Relaxed surfaces of RuPdSbTe3 (P21)

Miller indices refer to the conventional cell with roughly a = 6.7 Å, b = 6.5 Å, c = 6.7 Å, beta = 106.2°. A slab's termination, or an adsorbate's site, needn't be the most stable one. Unless it was free, the lattice is the bulk crystal's, which may come from another functional.

A (001) slab (4 Pd, 4 Ru, 4 Sb and 12 Te atoms), relaxed in r2SCAN+rVV10:
24
Lattice="6.5116 0 0 0 6.6689 0 0 0 25.7685" pbc="T T F"
Te 5.655 1.481 7.304
Te 4.174 4.99 7.315
Ru 3.307 0.588 8.148
Pd 6.476 3.944 8.102
Te 2.411 3.024 8.468
Sb 0.884 6.405 8.749
Sb 4.152 0.453 10.493
Te 5.641 3.853 10.612
Pd 3.23 2.895 11.205
Ru 6.46 6.221 11.274
Te 0.825 1.926 11.939
Te 2.36 5.391 11.953
Te 4.081 2.89 13.83
Te 5.616 6.094 13.815
Ru 3.204 5.264 14.495
Pd 6.486 1.921 14.563
Te 2.385 0.963 15.157
Sb 0.896 4.362 15.275
Sb 4.139 5.08 17.019
Te 5.666 1.792 17.301
Ru 0.051 4.227 17.621
Pd 3.22 0.872 17.667
Te 2.399 3.335 18.464
Te 0.918 6.495 18.454

A (100) slab (4 Pd, 4 Ru, 4 Sb and 12 Te atoms), relaxed in r2SCAN+rVV10 with the first 12 atoms held:
24
Lattice="6.5116 0 0 0 6.8367 0 0 0 25.4037" pbc="T T F"
Te 2.416 1.696 10.291
Te 0.861 5.117 10.271
Pd 0.012 2.614 11.044
Pd 3.268 6.03 11.001
Te 5.672 0.112 11.754
Te 4.116 3.527 11.774
Sb 0.879 2.503 13.629
Te 2.38 5.999 13.632
Ru 6.476 0.104 14.238
Ru 3.22 3.511 14.227
Sb 4.135 1.112 14.835
Te 5.636 4.453 14.832
Te 2.332 4.046 7.202
Sb 0.901 0.509 7.381
Ru 3.135 1.653 7.929
Ru 6.506 5.044 7.973
Te 5.557 2.565 8.128
Sb 4.125 6.041 8.303
Te 0.795 0.204 16.768
Te 2.403 3.618 16.789
Pd 3.294 1.082 17.341
Pd 6.443 4.513 17.37
Te 5.595 2.057 18.231
Te 4.128 5.484 18.229
